Relaxed structures from a DFT study of the aqueous equilibrium C6H15NO3 ⇌ C6H14NO3⁻ + H⁺; ligand, in any protonation state: triethanolamine

They can include metastable forms and fragments. Learned potentials proposed many of the starting structures.

A dissolved species (6 C, 15 H, 1 N and 3 O atoms, singlet), relaxed in B3LYP-D4 in a continuum of water:
25
pbc="F F F"
N -0.486 -0.165 0.134
C -0.502 -1.459 -0.534
C 0.899 -2.052 -0.694
O 1.818 -1.135 -1.28
C -1.641 0.683 -0.135
C -1.513 1.343 -1.508
O -0.225 1.942 -1.637
C -0.021 -0.157 1.518
C 1.033 0.913 1.753
O 2.186 0.605 0.956
H -1.141 -2.203 -0.009
H -0.936 -1.317 -1.535
H 1.287 -2.399 0.281
H 0.842 -2.932 -1.352
H -1.669 1.474 0.629
H -2.602 0.131 -0.072
H -2.273 2.13 -1.627
H -1.668 0.602 -2.314
H -0.853 0.003 2.23
H 0.414 -1.136 1.767
H 0.638 1.905 1.472
H 1.309 0.941 2.822
H 1.95 -0.411 -0.632
H 0.376 1.321 -1.176
H 2.778 1.371 0.94

A dissolved species (6 C, 15 H, 1 N and 3 O atoms, singlet), relaxed in B3LYP-D4 in a continuum of water:
25
pbc="F F F"
N 0.476 -0.368 0.613
C -0.7 -0.737 1.367
C -1.962 0.048 0.977
O -2.142 0.11 -0.441
C 1.089 0.923 0.822
C 1.024 1.874 -0.376
O -0.316 2.174 -0.79
C 1.158 -1.352 -0.201
C 0.638 -1.49 -1.636
O -0.715 -1.94 -1.698
H -0.555 -0.602 2.46
H -0.882 -1.809 1.202
H -2.851 -0.435 1.411
H -1.91 1.075 1.378
H 0.605 1.408 1.686
H 2.163 0.816 1.083
H 1.56 2.809 -0.137
H 1.514 1.418 -1.249
H 2.23 -1.091 -0.258
H 1.099 -2.344 0.284
H 1.247 -2.237 -2.172
H 0.741 -0.528 -2.168
H -1.503 0.788 -0.758
H -0.726 2.748 -0.124
H -1.284 -1.26 -1.272

A dissolved species (6 C, 15 H, 1 N and 3 O atoms, singlet), relaxed in B3LYP-D4 in a continuum of water:
25
pbc="F F F"
N -0.66 -0.184 0.5
C -0.917 -1.529 0.031
C 0.255 -2.158 -0.724
O 0.61 -1.441 -1.904
C -1.435 0.922 -0.015
C -1.088 1.317 -1.458
O 0.321 1.367 -1.69
C 0.188 0.008 1.655
C 1.617 0.456 1.357
O 1.586 1.749 0.728
H -1.165 -2.204 0.877
H -1.798 -1.507 -0.631
H 1.128 -2.236 -0.049
H -0.012 -3.181 -1.035
H -1.26 1.788 0.641
H -2.526 0.718 0.015
H -1.556 2.292 -1.687
H -1.497 0.58 -2.168
H -0.267 0.747 2.34
H 0.257 -0.94 2.217
H 2.187 0.518 2.3
H 2.117 -0.267 0.692
H 0.641 -0.479 -1.706
H 0.78 1.621 -0.854
H 2.495 2.042 0.566

A dissolved species with 12 outer waters (6 C, 39 H, 1 N and 15 O atoms, singlet), relaxed in B3LYP-D4 in a continuum of water:
61
pbc="F F F"
N -1.772 -1.773 0.938
C -2.053 -3.053 0.294
C -0.774 -3.609 -0.34
O -0.097 -2.534 -1.004
C -2.848 -0.783 0.84
C -2.651 0.106 -0.378
O -1.421 0.842 -0.307
C -1.105 -1.879 2.233
C -0.425 -0.583 2.662
O 0.364 -0.072 1.585
H -2.485 -3.799 0.991
H -2.792 -2.877 -0.501
H -0.105 -4.043 0.421
H -1.011 -4.389 -1.078
H -2.859 -0.157 1.744
H -3.842 -1.264 0.779
H -3.472 0.835 -0.46
H -2.647 -0.507 -1.296
H -1.801 -2.186 3.042
H -0.342 -2.666 2.153
H -1.167 0.177 2.958
H 0.209 -0.79 3.54
H -0.414 -1.74 -0.509
H -0.782 0.429 0.329
H 0.848 0.757 1.874
O 2.142 -1.783 0.497
H 1.519 -1.15 0.944
H 1.569 -2.198 -0.181
O 1.368 3.66 -0.007
H 0.407 3.688 -0.22
H 1.752 3.055 -0.689
O -3.73 4.674 0.117
H -2.889 4.262 -0.201
H -4.406 4.356 -0.5
O 2.503 -3.689 2.473
H 2.416 -3.017 1.756
H 3.446 -3.908 2.492
O 2.388 1.907 -1.885
H 1.57 1.449 -2.19
H 2.914 1.225 -1.411
O 4.343 1.366 1.935
H 4.264 0.861 1.089
H 4.649 0.718 2.587
O 3.889 0.046 -0.436
H 4.633 -0.374 -0.893
H 3.285 -0.694 -0.159
O -0.897 3.337 -3.428
H -1.692 3.3 -3.979
H -0.617 2.395 -3.31
O -0.047 0.857 -2.671
H -0.548 0.81 -1.82
H -0.153 -0.031 -3.086
O -0.44 -1.73 -3.583
H -0.326 -2.13 -2.685
H 0.278 -2.1 -4.118
O 1.69 2.127 2.243
H 2.642 1.869 2.201
H 1.56 2.716 1.456
O -1.353 3.54 -0.689
H -1.262 3.57 -1.671
H -1.422 2.575 -0.488

A dissolved species with 12 outer waters (6 C, 39 H, 1 N and 15 O atoms, singlet), relaxed in B3LYP-D4 in a continuum of water:
61
pbc="F F F"
N -3.08 0.02 1.403
C -3.191 -1.191 0.596
C -1.914 -2.033 0.617
O -0.751 -1.248 0.346
C -4.034 1.073 1.066
C -3.57 1.808 -0.197
O -2.157 2.016 -0.1
C -2.833 -0.167 2.833
C -1.653 0.671 3.308
O -0.47 0.278 2.604
H -4.037 -1.836 0.914
H -3.392 -0.886 -0.441
H -1.786 -2.541 1.586
H -1.979 -2.809 -0.159
H -4.057 1.787 1.901
H -5.065 0.691 0.925
H -4.073 2.782 -0.29
H -3.791 1.219 -1.104
H -3.721 0.087 3.44
H -2.615 -1.226 3.033
H -1.848 1.74 3.119
H -1.511 0.535 4.394
H -0.638 -0.613 1.098
H -1.875 1.298 0.519
H 0.12 1.068 2.459
O 5.437 -1.278 -1.876
H 5.922 -0.97 -2.656
H 4.48 -1.236 -2.132
O 2.865 0.546 0.825
H 3.841 0.511 0.673
H 2.543 -0.38 0.719
O 1.206 2.298 2.114
H 1.89 1.717 1.705
H 0.838 2.804 1.351
O 1.385 -2.086 -4.484
H 0.495 -1.652 -4.431
H 1.208 -3.034 -4.387
O -0.719 0.356 -1.825
H -1.282 1.077 -1.472
H -0.737 -0.308 -1.087
O 5.56 0.39 0.293
H 5.577 -0.176 -0.52
H 5.911 1.248 0.01
O 2.763 -1.127 -2.324
H 2.284 -1.481 -3.115
H 2.478 -0.193 -2.231
O 1.281 -1.815 3.171
H 1.672 -1.947 2.291
H 0.629 -1.091 3.033
O -0.986 -0.74 -4.286
H -0.972 -0.338 -3.379
H -1.773 -1.306 -4.302
O 0.222 3.526 -0.204
H -0.668 3.12 -0.245
H 0.776 2.96 -0.781
O 1.891 -1.992 0.178
H 2.185 -1.804 -0.744
H 0.918 -1.836 0.171
O 1.779 1.472 -1.577
H 2.132 1.195 -0.699
H 0.889 1.047 -1.65

A dissolved species with 12 outer waters (6 C, 39 H, 1 N and 15 O atoms, singlet), relaxed in B3LYP-D4 in a continuum of water:
61
pbc="F F F"
N -1.913 -1.931 1.591
C -1.696 -2.94 0.561
C -0.228 -3.025 0.138
O 0.307 -1.735 -0.162
C -3.278 -1.423 1.688
C -3.542 -0.405 0.575
O -2.42 0.48 0.488
C -1.24 -2.154 2.87
C -0.483 -0.914 3.323
O 0.52 -0.586 2.357
H -2.029 -3.951 0.877
H -2.297 -2.663 -0.317
H 0.384 -3.5 0.922
H -0.143 -3.639 -0.77
H -3.381 -0.916 2.658
H -4.04 -2.226 1.651
H -4.441 0.188 0.794
H -3.687 -0.905 -0.397
H -1.952 -2.452 3.662
H -0.526 -2.984 2.768
H -1.177 -0.064 3.428
H -0.017 -1.099 4.306
H 0.29 -1.208 0.675
H -1.662 -0.084 0.766
H 0.641 0.406 2.323
O 4.226 -0.724 -2.715
H 3.824 -0.848 -1.82
H 4.611 -1.584 -2.942
O 2.885 -0.837 -0.356
H 3.155 -1.051 0.568
H 2.009 -1.28 -0.443
O -1.704 2.91 1.652
H -2.073 2.101 1.235
H -1.57 3.555 0.917
O 0.299 2.902 -1.894
H -0.452 2.251 -1.964
H 0.965 2.476 -1.304
O 2.234 1.822 -0.236
H 3.064 2.317 -0.314
H 2.488 0.865 -0.307
O 1.901 -0.199 -4.169
H 2.741 -0.371 -3.685
H 1.827 0.782 -4.232
O -0.314 -1.039 -2.771
H 0.512 -0.753 -3.234
H -0.05 -1.24 -1.846
O -1.771 1.178 -2.115
H -1.289 0.369 -2.422
H -2.037 0.962 -1.192
O 1.5 2.545 -4.33
H 1.082 2.747 -3.455
H 2.309 3.078 -4.353
O -1.048 4.716 -0.343
H -0.539 4.118 -0.948
H -1.774 5.061 -0.885
O 3.09 -1.487 2.322
H 2.153 -1.189 2.444
H 3.614 -0.92 2.908
O 0.852 2.042 2.169
H -0.051 2.397 1.974
H 1.339 2.059 1.313

A dissolved species (6 C, 14 H, 1 N and 3 O atoms, charge -1, singlet), relaxed in B3LYP-D4 in a continuum of water:
24
pbc="F F F"
N 0.952 0.144 -0.115
C 1.037 -1.199 -0.647
C -0.23 -2.068 -0.588
O -0.687 -2.304 0.734
C 1.014 0.362 1.317
C -0.312 0.765 1.998
O -1.404 -0.014 1.606
C 0.549 1.224 -0.989
C -0.884 1.186 -1.543
O -1.908 1.277 -0.566
H 1.349 -1.138 -1.706
H 1.838 -1.743 -0.112
H 0.001 -3.046 -1.049
H -1.032 -1.608 -1.194
H 1.385 -0.571 1.771
H 1.76 1.149 1.562
H -0.498 1.839 1.769
H -0.137 0.726 3.098
H 0.698 2.176 -0.451
H 1.214 1.255 -1.878
H -1.004 2.038 -2.235
H -1.008 0.268 -2.15
H -0.978 -1.396 1.124
H -1.713 0.679 0.243

A dissolved species (6 C, 14 H, 1 N and 3 O atoms, charge -1, singlet), relaxed in B3LYP-D4 in a continuum of water:
24
pbc="F F F"
N 0.337 0.352 0.696
C -0.968 0.801 1.128
C -2.16 0.038 0.536
O -2.349 0.232 -0.858
C 0.861 -0.897 1.202
C 1.299 -1.889 0.114
O 0.299 -2.112 -0.863
C 1.105 1.134 -0.247
C 0.431 1.301 -1.627
O -0.105 0.115 -2.137
H -1.057 0.729 2.232
H -1.072 1.871 0.88
H -2.042 -1.04 0.765
H -3.081 0.373 1.046
H 0.075 -1.371 1.809
H 1.734 -0.751 1.879
H 2.228 -1.526 -0.368
H 1.547 -2.852 0.591
H 2.077 0.635 -0.383
H 1.334 2.15 0.146
H -0.363 2.077 -1.522
H 1.188 1.75 -2.309
H -1.467 0.106 -1.36
H 0.15 -1.226 -1.348

A dissolved species with 12 outer waters (6 C, 38 H, 1 N and 15 O atoms, charge -1, singlet), relaxed in B3LYP-D4 in a continuum of water:
60
pbc="F F F"
N 2.99 1.478 -0.292
C 3.67 0.34 -0.867
C 2.772 -0.832 -1.28
O 2.005 -1.331 -0.187
C 2.702 1.521 1.127
C 1.206 1.525 1.483
O 0.473 0.525 0.809
C 2.552 2.555 -1.149
C 1.434 2.201 -2.135
O 0.241 1.732 -1.508
H 4.233 0.665 -1.761
H 4.414 -0.039 -0.143
H 3.397 -1.661 -1.651
H 2.095 -0.534 -2.098
H 3.178 0.643 1.587
H 3.155 2.415 1.606
H 0.788 2.524 1.241
H 1.12 1.416 2.583
H 2.218 3.391 -0.513
H 3.395 2.938 -1.762
H 1.169 3.098 -2.718
H 1.797 1.442 -2.85
H 1.408 -0.591 0.173
H 0.418 1.187 -0.672
O -1.831 0.343 4.036
H -1.973 0.767 3.148
H -2.681 -0.065 4.258
O -1.813 3.274 -0.55
H -1.938 2.748 0.273
H -1.017 2.845 -0.95
O -1.976 1.359 1.51
H -1.106 0.979 1.187
H -2.69 0.845 1.058
O 0.408 -3.429 -0.823
H -0.162 -3.518 -0.028
H 1.009 -2.672 -0.603
O -4.047 0.11 0.21
H -3.924 0.574 -0.653
H -3.832 -0.836 0.041
O -1.314 -3.342 1.395
H -0.877 -2.592 1.895
H -1.415 -4.065 2.031
O 2.57 -2.285 2.362
H 1.686 -1.999 2.673
H 2.562 -1.986 1.426
O -3.533 1.617 -2.063
H -3.016 2.296 -1.57
H -2.832 1.092 -2.522
O -1.616 -2.376 -2.385
H -2.329 -2.433 -1.711
H -0.831 -2.742 -1.908
O -0.071 -1.318 2.607
H -0.657 -0.851 3.242
H 0.124 -0.628 1.894
O -1.387 0.258 -3.158
H -0.753 0.726 -2.563
H -1.417 -0.679 -2.846
O -3.371 -2.549 -0.199
H -4.087 -3.202 -0.18
H -2.69 -2.876 0.443

A dissolved species with 12 outer waters (6 C, 38 H, 1 N and 15 O atoms, charge -1, singlet), relaxed in B3LYP-D4 in a continuum of water:
60
pbc="F F F"
N 2.725 0.727 -2.065
C 2.654 -0.427 -2.932
C 1.407 -1.303 -2.762
O 1.241 -1.766 -1.422
C 3.374 0.63 -0.773
C 2.447 0.895 0.424
O 1.229 0.191 0.329
C 2.153 1.982 -2.495
C 0.622 2.016 -2.585
O -0.031 1.719 -1.35
H 2.688 -0.1 -3.988
H 3.545 -1.057 -2.765
H 1.491 -2.192 -3.408
H 0.503 -0.752 -3.071
H 3.785 -0.386 -0.688
H 4.233 1.331 -0.691
H 2.247 1.984 0.488
H 2.997 0.629 1.35
H 2.487 2.771 -1.803
H 2.528 2.261 -3.502
H 0.303 3.024 -2.895
H 0.277 1.311 -3.36
H 1.244 -0.979 -0.784
H 0.488 1.05 -0.782
O 1.129 -1.766 2.083
H 0.897 -1.335 2.934
H 1.182 -1.009 1.418
O -1.417 -2.419 -1.247
H -0.441 -2.271 -1.309
H -1.789 -1.514 -1.353
O -2.35 0.248 -1.298
H -1.531 0.797 -1.384
H -2.518 0.21 -0.325
O -0.552 3.674 0.439
H -0.368 3.018 -0.283
H -1.457 3.978 0.279
O -2.614 -0.025 1.443
H -1.836 0.539 1.702
H -2.252 -0.942 1.496
O -0.376 1.37 2.06
H 0.236 0.904 1.403
H -0.488 2.269 1.682
O -1.447 -2.57 1.509
H -0.502 -2.336 1.692
H -1.496 -2.63 0.523
O 2.669 -3.379 0.326
H 2.263 -2.886 -0.422
H 2.253 -2.955 1.104
O -4.386 1.455 -2.684
H -3.661 1.041 -2.153
H -4.771 2.122 -2.096
O 0.019 -0.336 4.269
H -0.787 -0.903 4.307
H -0.19 0.363 3.614
O -2.214 -2.049 4.24
H -2.076 -2.366 3.325
H -2.96 -1.412 4.158
O -4.121 -0.071 3.719
H -3.67 0.011 2.84
H -5.015 -0.386 3.517

A dissolved species with 12 outer waters (6 C, 38 H, 1 N and 15 O atoms, charge -1, singlet), relaxed in B3LYP-D4 in a continuum of water:
60
pbc="F F F"
N 2.327 0.596 -1.893
C 2.388 -0.823 -2.157
C 1.086 -1.599 -1.924
O 0.601 -1.456 -0.59
C 2.638 1.113 -0.575
C 1.463 1.814 0.125
O 0.281 1.047 0.087
C 1.951 1.504 -2.951
C 0.495 1.403 -3.417
O -0.455 1.603 -2.37
H 2.691 -0.99 -3.208
H 3.173 -1.273 -1.525
H 1.263 -2.674 -2.094
H 0.306 -1.275 -2.631
H 2.966 0.265 0.043
H 3.485 1.831 -0.608
H 1.29 2.797 -0.361
H 1.769 2.036 1.167
H 2.148 2.533 -2.61
H 2.578 1.342 -3.853
H 0.308 2.17 -4.186
H 0.321 0.42 -3.887
H 0.471 -0.473 -0.371
H -0.121 1.286 -1.468
O -1.816 2.464 0.886
H -2.548 1.845 0.649
H -0.997 1.952 0.597
O -1.578 3.974 -1.478
H -1.747 3.588 -0.589
H -1.132 3.225 -1.936
O -3.752 -0.035 3.842
H -3.395 -0.618 3.135
H -4.593 0.295 3.491
O -1.704 1.913 3.611
H -2.456 1.293 3.739
H -1.784 2.198 2.668
O -0.019 -0.047 2.459
H 0.097 0.392 1.557
H -0.453 0.632 3.019
O -3.631 0.479 0.196
H -3.324 0.298 -0.723
H -3.195 -0.209 0.754
O 0.326 -4.43 2.138
H 0.907 -3.631 2.078
H 0.885 -5.169 1.857
O -1.321 -3.268 0.176
H -0.666 -2.609 -0.161
H -0.803 -3.801 0.819
O 1.729 -2.085 1.792
H 1.211 -1.404 2.274
H 1.447 -1.933 0.853
O -2.675 0.055 -2.39
H -3.29 0.395 -3.057
H -1.877 0.644 -2.45
O -2.356 -1.355 1.856
H -2.106 -2.12 1.281
H -1.492 -0.925 2.078
O 4.414 -1.453 1.866
H 3.455 -1.691 1.867
H 4.817 -2.057 2.507
